Relaxed surfaces of NbNOF6 (R3)

Miller indices refer to the conventional cell with roughly a = 7.2 Å, c = 8.0 Å. A slab's termination, or an adsorbate's site, needn't be the most stable one. Unless it was free, the lattice is the bulk crystal's, which may come from another functional.

A (3-2-12) slab (36 F, 6 N, 6 Nb and 6 O atoms), relaxed in r2SCAN+rVV10 with the first 22 atoms held:
54
Lattice="6.8105 0 0 0.3224 8.658 0 0 0 28.2204" pbc="T T F"
F 4.382 0.335 11.708
F 6.7 7.147 11.701
F 4.55 3.189 12.416
F 2.529 4.971 12.419
F 6.794 0.955 12.735
N 2.656 7.653 12.92
Nb 2.771 3.206 13.093
O 3.503 7.289 13.449
F 5.502 5.477 13.461
F 2.972 1.421 13.724
F 0.977 3.267 13.732
F 1.144 6.121 14.439
F 5.935 7.904 14.443
F 3.388 3.888 14.759
N 5.738 1.928 14.944
Nb 6.176 6.138 15.116
O 6.586 1.563 15.473
F 2.097 8.409 15.485
F 6.377 4.353 15.748
F 4.382 6.199 15.755
F 4.227 0.396 16.463
F 2.207 2.178 16.467
F 3.088 5.324 7.291
F 3.242 7.731 8.319
Nb 3.182 5.993 9.031
F 5.085 5.666 9.122
O 3.383 1.473 9.322
F 1.329 5.97 9.343
N 2.441 1.985 9.383
F 5.846 8.324 9.404
F 3.131 4.134 9.669
F 1.161 0.212 10.4
F 6.029 2.061 10.375
F 3.423 6.757 10.786
Nb 6.17 0.286 11.048
O 6.729 4.497 10.997
N 5.817 5.042 11.142
F 2.074 2.482 11.46
N 2.166 4.42 16.756
F 6.832 6.833 16.756
Nb 2.453 0.383 17.139
O 2.982 4.698 17.39
F 5.098 2.831 17.571
F 0.685 0.609 17.843
F 2.832 7.275 17.787
F 0.654 3.696 18.407
F 5.416 5.406 18.581
N 5.488 0.104 18.768
F 3.205 0.929 18.8
Nb 5.708 3.647 19.201
O 5.928 7.926 19.439
F 3.923 3.65 19.781
F 5.958 1.812 19.87
F 6.397 4.223 20.836

A (01-12) slab (24 F, 4 N, 4 Nb and 4 O atoms), relaxed in r2SCAN+rVV10 with the first 16 atoms held:
36
Lattice="4.9285 0 0 0 7.1257 0 0 0 28.4714" pbc="T T F"
F 3.104 1.484 11.809
F 2.506 6.055 12.203
N 1.389 3.563 12.257
Nb 4.044 0 12.546
F 0.633 1.11 12.847
O 1.975 3.563 13.144
F 0.058 5.618 13.227
F 4.429 3.149 14.186
F 3.381 0.398 14.285
F 2.881 5.047 15.207
F 2.283 2.492 15.601
N 1.167 0 15.655
Nb 3.822 3.563 15.944
F 0.41 4.673 16.245
O 1.752 0 16.542
F 4.763 2.055 16.625
F 0.411 3.137 7.565
F 3.706 5.071 8.483
F 3.087 2.32 8.795
N 1.294 6.655 9.147
Nb 4.486 3.496 9.188
O 2.209 7.004 9.588
F 1.125 4.64 9.669
F 0.566 2.127 10.053
F 4.673 6.712 10.79
F 3.761 3.943 10.905
F 3.193 4.005 17.713
F 4.219 6.752 17.835
F 2.481 1.494 18.419
N 1.398 3.231 18.905
F 1.983 6.152 19.178
Nb 3.476 0.156 19.502
F 4.86 1.46 19.674
O 1.66 3.547 19.899
F 4.33 5.937 20.475
F 2.626 0.962 20.974

A (41-50) slab (54 F, 9 N, 9 Nb and 9 O atoms), relaxed in r2SCAN+rVV10 with the first 27 atoms held:
81
Lattice="8.1413 0 0 -2.7138 10.8846 0 0 0 28.3323" pbc="T T F"
F -1.12 7.801 12.747
F 1.1 1.656 12.776
F 3.813 4.56 12.782
Nb 0.013 9.33 12.839
N 3.737 9.33 12.839
O 4.8 9.33 12.839
F 7.021 3.177 12.907
F 1.593 6.127 12.863
F 3.813 0.003 12.957
F 7.021 0.803 14.093
F 6.527 5.543 14.123
F 1.1 8.448 14.129
Nb 0.013 2.332 14.185
N 3.737 2.332 14.185
O 4.8 2.332 14.185
F -1.12 10.014 14.209
F 1.1 3.891 14.304
F 4.307 7.064 14.254
F 4.307 4.691 15.44
F 1.1 1.45 15.476
N 1.023 6.22 15.532
O 2.086 6.22 15.532
Nb 5.44 6.22 15.532
F 3.813 9.431 15.47
F 4.307 0.067 15.601
F 7.021 3.017 15.556
F -1.614 7.778 15.651
F 4.793 9.064 6.906
F -0.774 8.394 7.679
F 5.288 6.646 7.88
Nb 5.576 8.394 8.45
F 5.873 0.192 8.553
O 1.676 8.697 8.602
F 4.497 2.524 8.822
F -2.089 10.184 9.031
N 0.767 8.925 9.128
F 4.011 8.507 9.478
F 3.696 0.209 9.948
Nb 5.303 1.298 9.971
O 1.546 1.659 10
F 6.943 2.291 9.964
F -1.672 7.64 10.032
F 1.786 6.294 10.075
F 4.3 5.223 10.366
N 0.75 1.1 10.452
F 6.148 0.062 11.205
F 1.807 3.969 11.156
O -1.136 5.275 11.269
F 1.116 8.666 11.438
F 4.584 2.211 11.466
Nb 2.788 5.556 11.506
N 6.2 5.939 11.521
F -1.139 10.144 11.558
F 3.625 7.261 11.784
N -1.698 10.074 16.428
F 3.426 2.512 16.546
F 1.627 8.591 16.778
F 6.4 5.302 16.887
F 4.291 6.983 16.853
Nb 2.727 10.12 16.888
F 6.689 0.704 16.995
O -0.821 10.049 17.04
F 1.078 3.677 17.219
N 6.198 3.019 17.749
F 0.57 6.41 17.715
F 3.188 4.881 18.043
F 4.4 0.088 18.19
Nb 2.58 3.052 18.193
F 3.763 9.242 18.241
F 1.817 1.324 18.313
O 7.004 3.01 18.455
F -1.647 7.683 18.573
F 4.3 2.743 19.002
N 3.356 6.997 18.959
F 0.691 8.629 19.317
Nb -0.129 6.937 19.455
F -0.933 5.214 19.569
O 4.172 6.88 19.648
F 1.817 3.415 19.855
F 1.556 6.322 20.166
F -0.832 7.319 21.138

A (12-32) slab (36 F, 6 N, 6 Nb and 6 O atoms), relaxed in r2SCAN+rVV10 with the first 23 atoms held:
54
Lattice="6.8105 0 0 -0.3224 8.658 0 0 0 28.6813" pbc="T T F"
F 2.207 5.449 11.438
F 4.382 0.346 11.473
O 6.586 4.302 11.66
F 4.227 4.814 13.103
N 2.333 1.005 13.155
F 6.055 8.342 13.196
Nb 2.448 5.452 13.328
F 3.066 7.252 13.281
F 1.774 3.67 13.358
F 5.612 2.517 13.461
F 0.654 6.072 13.497
O 3.181 1.369 13.684
F 0.822 1.881 15.126
F 2.65 5.41 15.22
N 5.416 6.73 15.179
F 6.471 4.32 15.305
F 5.18 0.738 15.382
Nb 5.853 2.52 15.351
F 4.059 3.139 15.521
F 1.885 8.242 15.485
O 6.263 7.095 15.708
F 6.055 2.478 17.244
F 3.905 7.607 17.15
F 2.86 2.892 7.413
F 2.416 0.989 9.173
Nb 2.907 2.794 9.273
F 3.536 4.714 9.278
F 4.776 2.518 9.356
N 2.405 6.393 9.393
F 5.694 8.434 9.41
F 1.196 3.577 9.455
O 3.111 7.202 9.483
F 0.874 7.864 11.137
F 2.925 2.654 11.198
F 0.021 1.578 11.305
F 5.293 6.605 11.266
Nb 5.867 8.42 11.273
N 5.777 3.615 11.516
N 1.749 4.3 17.227
F 3.019 1.428 17.326
Nb 2.164 8.277 17.371
F 0.627 0.208 17.509
F 5.238 5.238 17.506
F 1.429 6.506 17.472
O 2.696 4.028 17.649
N 5.808 0.634 18.816
F 0.405 4.528 19.082
F 2.315 8.357 19.241
F 5.903 7.078 19.318
Nb 5.431 5.2 19.415
F 3.603 5.658 19.516
F 4.864 3.389 19.559
O 6.198 1.113 19.695
F 5.774 5.305 21.245

A (10-10) slab (36 F, 6 N, 6 Nb and 6 O atoms), relaxed in r2SCAN+rVV10 with the first 20 atoms held:
54
Lattice="7.1257 0 0 0 8.1413 0 0 0 28.0514" pbc="T T F"
F 4.634 6.548 11.92
F 6.016 1.614 12.059
F 0.413 3.834 12.433
F 2.079 6.548 12.636
O 3.563 0.627 13.015
N 3.563 1.691 13.015
Nb 3.563 5.415 13.015
F 5.071 4.328 13.426
F 6.728 7.042 13.561
F 1.071 1.12 13.977
F 2.453 4.328 14.116
F 3.976 6.548 14.49
F 5.642 1.12 14.693
O 0 3.341 15.072
N 0 4.405 15.072
Nb 0 8.129 15.072
F 1.508 7.042 15.483
F 3.165 1.614 15.618
F 4.634 3.834 16.034
F 6.016 7.042 16.173
F 3.102 7.134 7.24
F 4.867 1.114 7.735
F 2.289 1.318 8.427
Nb 3.654 0.073 8.675
O 3.478 4.416 8.721
F 5.03 6.847 8.971
N 3.891 4.979 9.54
F 2.442 6.99 9.729
F 7.026 1.187 9.77
F 1.001 3.762 9.751
F 4.08 0.802 10.366
F 5.656 3.621 10.371
O 7.059 6.525 10.691
Nb 0.077 2.654 10.979
N 0.582 7.336 10.961
F 1.714 1.804 11.488
F 3.125 4.294 11.526
F 0.404 1.168 16.52
F 2.136 3.873 16.714
N 3.695 7.114 16.717
Nb 3.553 2.707 17.14
O 3.622 6.224 17.306
F 6.939 4.794 17.362
F 4.894 1.337 17.52
F 2.346 1.81 18.299
F 0.804 7.213 18.292
N 6.862 1.995 18.609
F 4.311 3.633 18.581
F 5.505 6.339 18.952
F 1.953 5.099 19.097
Nb 0.137 5.615 19.09
O 6.942 1.222 19.348
F 6.835 3.87 19.812
F 0.215 6.311 20.819

A (2-1-13) slab (36 F, 6 N, 6 Nb and 6 O atoms), relaxed in r2SCAN+rVV10 with the first 21 atoms held:
54
Lattice="4.9285 0 0 -0.2228 11.2156 0 0 0 28.6615" pbc="T T F"
N 1.389 0.638 11.903
F 2.881 9.737 12.106
F 0.058 2.89 12.205
F 3.381 5.027 12.636
O 1.975 0.907 12.749
F 0.41 9.695 13.209
F 2.283 7.422 13.256
Nb 3.822 8.546 13.258
F 4.429 0.829 13.867
N 1.167 5.063 14.061
F 2.881 2.946 14.265
F 4.763 7.315 14.364
F 3.158 9.452 14.795
O 1.752 5.332 14.907
F 2.283 0.631 15.415
Nb 3.822 1.755 15.417
F 0.41 2.904 15.368
F 4.206 5.253 16.025
N 0.944 9.488 16.22
F 2.658 7.371 16.424
F 4.763 0.525 16.522
F 0.052 9.831 7.463
F 3.68 0.786 7.662
N 1.264 2.462 8.113
O 2.229 2.842 8.42
F 2.714 9.508 8.876
Nb 4.136 10.719 8.883
F 1.057 0.684 8.997
F 4.755 3.256 9.532
F 3.264 5.378 9.924
F 0.204 9.691 10.136
N 0.99 7.369 10.217
F 3.642 0.54 10.301
O 1.939 7.62 10.651
F 2.549 3.002 10.981
Nb 4.058 4.139 11.143
F 0.716 5.22 11.1
F 4.432 7.567 11.668
F 3.171 2.669 16.921
O 1.202 9.556 17.251
F 1.957 5.045 17.401
Nb 3.527 6.122 17.633
F 0.107 7.264 17.565
F 2.174 0.457 18.276
N 1.164 2.389 18.402
F 3.882 9.907 18.447
F 4.324 4.77 18.678
F 2.806 6.992 19.106
O 1.568 2.934 19.235
F 4.476 1.211 19.353
Nb 3.054 10.965 19.809
F 1.727 9.672 19.989
F 2.303 1.009 20.815
F 4.118 10.386 21.198

A (11-23) slab (36 F, 6 N, 6 Nb and 6 O atoms), relaxed in r2SCAN+rVV10 with the first 19 atoms held:
54
Lattice="4.9285 0 0 0.2228 11.2156 0 0 0 29.1532" pbc="T T F"
N 1.612 10.578 12.153
F 2.506 1.753 12.857
O 2.198 10.309 12.999
F 3.604 6.947 13.128
F 3.104 4.307 13.256
Nb 4.044 2.67 13.508
F 0.058 1.026 13.7
F 4.652 9.599 13.867
F 0.633 3.636 14.132
N 1.389 6.153 14.312
F 2.506 8.544 15.016
O 1.975 5.884 15.158
F 3.381 2.522 15.287
F 3.104 11.098 15.415
Nb 4.044 9.46 15.667
F 4.986 7.817 15.859
F 4.429 5.174 16.025
F 0.633 10.427 16.291
N 1.167 1.728 16.471
F 0.283 0.325 7.428
N 1.758 8.905 8.26
F 3.21 10.623 8.39
F 3.612 2.122 8.823
O 2.217 8.109 8.826
Nb 4.415 0.464 9.122
F 0.637 9.944 9.541
F 4.94 7.108 9.566
F 1.056 1.267 9.808
N 1.168 3.778 10.479
F 2.863 6.067 10.658
F 3.658 0.214 10.831
O 2.133 3.586 10.91
F 3.373 8.71 11.028
Nb 4.295 7.09 11.392
F 4.656 2.775 11.638
F 0.366 5.463 11.671
F 0.912 8.059 11.898
F 2.209 4.161 17.059
F 2.672 6.722 17.287
F 3.372 9.293 17.406
O 1.209 1.68 17.533
Nb 3.67 5.168 17.831
F 3.963 0.742 18.171
F 4.592 3.556 18.164
F 0.125 6.302 18.428
N 1.26 8.96 18.796
F 1.972 10.907 19.051
F 2.838 5.21 19.493
O 1.708 8.337 19.551
F 2.484 2.107 19.852
F 4.352 9.892 19.864
Nb 3.361 0.461 19.985
F 4.877 1.173 20.759
F 2.753 11.147 21.562

A (3-1-24) slab (48 F, 8 N, 8 Nb and 8 O atoms), relaxed in r2SCAN+rVV10 with the first 29 atoms held:
72
Lattice="4.9285 0 0 -0.4455 15.7888 0 0 0 28.3225" pbc="T T F"
N 1.389 2.514 11.605
Nb 3.822 10.533 11.866
F 2.283 9.42 12.018
F 4.206 14.082 11.991
F 3.104 0.446 12.096
O 1.975 2.897 12.406
N 1.167 7.193 13.138
F -0.165 9.465 13.13
F 0.633 0.555 13.194
F 3.158 11.641 13.265
Nb 3.599 15.212 13.399
F 4.429 2.972 13.524
F 2.881 5.124 13.629
F 2.06 14.098 13.551
O 1.752 7.575 13.94
F 0.41 5.233 14.727
N 0.944 11.871 14.672
F -0.388 14.144 14.663
F 3.381 0.531 14.798
Nb 3.822 4.102 14.933
F 2.283 2.988 15.085
F 4.206 7.65 15.058
F 2.658 9.803 15.163
O 1.529 12.254 15.473
N 1.167 0.761 16.205
F 4.763 3.034 16.197
F 3.158 5.21 16.332
F 0.187 9.912 16.261
Nb 3.599 8.78 16.467
F 3.84 2.309 7.506
F 0.577 0.131 7.668
Nb 4.663 1.328 8.835
F 0.017 4.947 8.913
F 1.282 2.395 8.957
N 1.556 8.212 8.957
F 3.261 0.044 9.072
F 3.432 7.066 9.055
O 1.801 9.156 9.417
N 1.219 14.373 9.916
F 0.651 0.276 10.315
F 3.935 2.348 10.284
F 2.617 4.76 10.415
Nb 4.147 5.81 10.35
F 0.827 7.007 10.427
F 4.397 9.446 10.396
F 2.979 11.623 10.559
O 1.635 14.021 10.845
F 0.152 4.797 11.638
F 3.475 6.966 11.714
F 0.456 11.593 11.749
F 2.038 7.73 16.668
F 3.971 12.424 16.817
F 2.391 14.579 16.859
O 1.409 1.018 17.21
N 1.217 5.026 17.715
F 4.49 7.761 17.798
F 3.014 9.916 17.911
F 2.222 3.214 17.971
F -0.101 14.621 18.084
F 1.726 12.396 18.19
Nb 3.28 13.575 18.185
F 4.035 1.395 18.44
O 1.55 5.727 18.462
N 0.326 10.795 18.628
F 4.555 3.976 18.999
O 0.719 10.2 19.439
F 4.082 12.327 19.47
Nb 3.261 2.685 19.615
F 2.567 14.516 19.616
F 1.842 1.514 19.942
F 2.345 4.138 20.402
F 4.223 2.237 21.126
